Relaxed point defects in La3TaO7 (Cmcm)

Each is one defect in a periodic cell, named by the atoms that it adds and removes. Nearby atoms may have rearranged, and its site needn't be the most stable one. Unless it was free, the lattice is the bulk crystal's, which may come from another functional.

One interstitial Be atom (BeLa18O42Ta6, charge +2), loosely relaxed in r2SCAN:
67
Lattice="5.5993 -3.7894 7.778 -5.5993 -3.7894 7.778 0 -7.5788 -7.778" pbc="T T T"
La -0.096 -7.799 -3.93
Ta -0.106 -3.955 -3.81
La -2.561 -9.952 -1.981
La 2.492 -9.831 -1.959
O 1.38 -7.733 -2.024
O -0.057 -3.285 -1.97
O -1.562 -7.869 -1.895
O 3.862 -8.525 -0.34
O -1.305 -5.261 -0.265
O 1.528 -5.115 -0.276
Ta -0.039 -11.341 -0.01
La -0.023 -7.658 0.006
Ta 0.046 -3.833 0.005
La 0.052 -0.256 0.006
O 1.342 -9.947 0.247
O -1.451 -9.973 0.261
O 4.106 -11.189 1.803
La -3.088 -9.059 1.923
O 1.431 -7.409 1.895
La -2.438 -5.271 1.925
O 0.035 -4.287 1.934
O -0.02 -11.834 1.951
O -4.156 -11.172 2.025
La 3.029 -9.109 1.991
O -1.443 -7.394 2.003
La 2.591 -5.375 2
O 3.868 -6.666 3.637
O -1.402 -2.406 3.598
O 1.364 -2.404 3.634
O -1.343 -9.91 3.664
O 1.431 -9.94 3.665
Ta 0.014 -11.336 3.849
La 0.018 -7.665 3.892
Ta 0.005 -3.831 3.894
O 1.357 -12.796 4.137
O -1.438 -5.191 4.142
O -1.411 -12.657 4.213
O 4.402 -9.311 4.165
O -3.96 -8.601 4.228
O 1.382 -5.194 4.167
La -3.086 -6.173 5.74
O -4.128 -4.107 5.743
La -2.55 -9.883 5.813
O 4.147 -3.93 5.841
O -0.042 -3.304 5.827
O 0.12 -10.826 5.869
La 2.587 -9.851 5.888
O -1.437 -7.809 5.869
O 1.492 -7.795 5.934
La 3.022 -6.016 5.858
O 1.154 -13.065 7.465
O -1.42 -5.203 7.506
O 1.355 -5.164 7.516
Ta -0.014 -11.58 7.629
La -0.058 -7.346 7.77
O 4.216 -6.249 8.049
O -4.222 -6.141 7.983
O 1.576 -10.395 8.343
O -0.848 -9.811 8.478
Be 0.399 -10.106 9.507
O 1.47 -7.397 9.643
O -0.019 -11.931 9.714
La -2.568 -5.285 9.746
La 2.536 -5.328 9.685
O -1.509 -7.345 9.834
O 0.911 -9.836 10.981
La 0.023 -7.378 11.683

One interstitial Be atom (BeLa18O42Ta6), loosely relaxed in r2SCAN:
67
Lattice="5.5993 -3.7894 7.778 -5.5993 -3.7894 7.778 0 -7.5788 -7.778" pbc="T T T"
La 0 -7.274 -3.874
La -2.51 -9.857 -2.022
La 2.516 -9.853 -2.023
O -1.467 -7.748 -1.951
O 1.472 -7.746 -1.96
O -0.018 -3.286 -1.947
O -4.158 -9.091 -0.326
O 4.158 -9.104 -0.336
O -1.423 -5.193 -0.264
O 1.413 -5.185 -0.275
Ta -0.009 -3.806 -0.052
Ta 0.006 -11.331 -0.027
La 0.002 -7.555 -0.008
La -0.005 -0.159 0.006
O -1.389 -9.958 0.227
O 1.394 -9.956 0.229
O 0.01 -11.816 1.934
O -4.149 -11.164 1.937
O 4.141 -11.153 1.938
La -3.022 -9.113 1.944
O -1.46 -7.382 1.914
O 1.449 -7.377 1.908
O -0.006 -4.323 1.917
La 3.032 -9.083 1.953
La -2.533 -5.304 1.991
La 2.511 -5.299 1.98
O -1.382 -9.889 3.626
O 1.363 -9.868 3.633
O -1.44 -2.515 3.581
O 1.461 -2.543 3.574
Ta 0 -11.333 3.824
O -4.044 -6.18 3.82
O 4.024 -6.232 3.768
Ta -0.003 -3.842 3.849
La 0.002 -7.564 3.89
O -4.22 -8.976 4.085
O 4.224 -9.007 4.098
O -1.419 -12.669 4.155
O 1.447 -12.632 4.171
O -1.355 -5.275 4.155
O 1.346 -5.285 4.152
O -0.023 -10.852 5.803
La -2.541 -9.816 5.819
La 2.539 -9.819 5.817
O -4.131 -3.98 5.834
O 4.129 -3.991 5.815
O 0.004 -3.329 5.81
O -1.436 -7.789 5.889
O 1.438 -7.789 5.889
La -3.016 -6.058 5.899
La 3.018 -6.062 5.882
O 1.376 -5.2 7.549
Ta -0.002 -11.654 7.559
O -1.368 -5.203 7.556
La 0.005 -7.411 7.804
O -4.226 -6.174 8.064
O 4.221 -6.167 8.062
O -1.289 -10.07 8.208
O 1.285 -10.069 8.198
Be 0.002 -10.112 9.25
O -0.013 -11.833 9.618
O -1.486 -7.361 9.743
O 1.487 -7.351 9.752
La -2.564 -5.302 9.754
La 2.569 -5.303 9.75
Ta 0.004 -11.221 11.568
La 0.005 -7.747 11.628

One interstitial Be atom (BeLa18O42Ta6, charge +1, atomic moments summing to 0.6 μB), loosely relaxed in r2SCAN:
67
Lattice="5.5993 -3.7894 7.778 -5.5993 -3.7894 7.778 0 -7.5788 -7.778" pbc="T T T"
La -0.075 -7.764 -3.939
O 1.404 -7.735 -2.155
La 2.48 -9.83 -1.964
La -2.561 -9.863 -1.947
O -1.483 -7.792 -1.906
O -0.052 -3.281 -1.945
O -4.216 -9.023 -0.259
O 1.376 -5.165 -0.272
O 4.102 -8.842 -0.206
O -1.39 -5.207 -0.249
Ta -0.03 -11.362 0.011
Be 3.255 -7.599 -0.003
La 0.104 -7.498 -0.029
Ta -0.029 -3.783 -0.012
La -0.009 -0.132 0.018
O -1.442 -10.029 0.265
O 1.389 -10.031 0.28
O 4.117 -11.224 1.903
O -1.457 -7.377 1.897
O -0.03 -4.271 1.947
O -0.03 -11.868 1.963
O -4.155 -11.188 1.974
La -3.001 -9.144 1.954
La -2.555 -5.309 1.962
La 2.499 -5.287 1.977
La 2.97 -9.23 2.128
O 1.479 -7.398 2.069
O -1.318 -9.918 3.624
O 4.164 -6.164 3.615
O -4.306 -5.989 3.649
O -1.418 -2.39 3.635
O 1.358 -2.414 3.614
O 1.468 -10.094 3.674
Ta -0.017 -11.426 3.922
La -0.04 -7.537 3.896
Ta -0.033 -3.815 3.891
O 1.312 -12.878 4.147
O -1.476 -12.705 4.179
O 4.296 -8.993 4.151
O -4.031 -8.675 4.154
O -1.41 -5.222 4.15
O 1.37 -5.18 4.164
La -2.622 -9.743 5.665
La 2.6 -9.8 5.835
O 1.469 -7.751 5.803
La -3.096 -6.074 5.815
La 3.041 -6.017 5.829
O -0.025 -3.314 5.839
O 0.05 -10.909 5.862
O -1.444 -7.75 5.866
O -4.148 -3.998 5.877
O 4.115 -3.932 5.851
O -1.4 -5.237 7.525
O 1.341 -5.247 7.523
La 0.002 -7.399 7.745
Ta 0.175 -11.364 7.783
O -1.52 -10.149 8.047
O 1.398 -9.929 8.037
O -4.248 -6.151 8.04
O 4.181 -6.17 8.038
O 0.099 -11.815 9.718
O -1.474 -7.401 9.712
O 1.454 -7.385 9.692
La -2.557 -5.324 9.719
La 2.487 -5.332 9.719
Ta -0.009 -11.297 11.636
La 0.011 -7.606 11.662
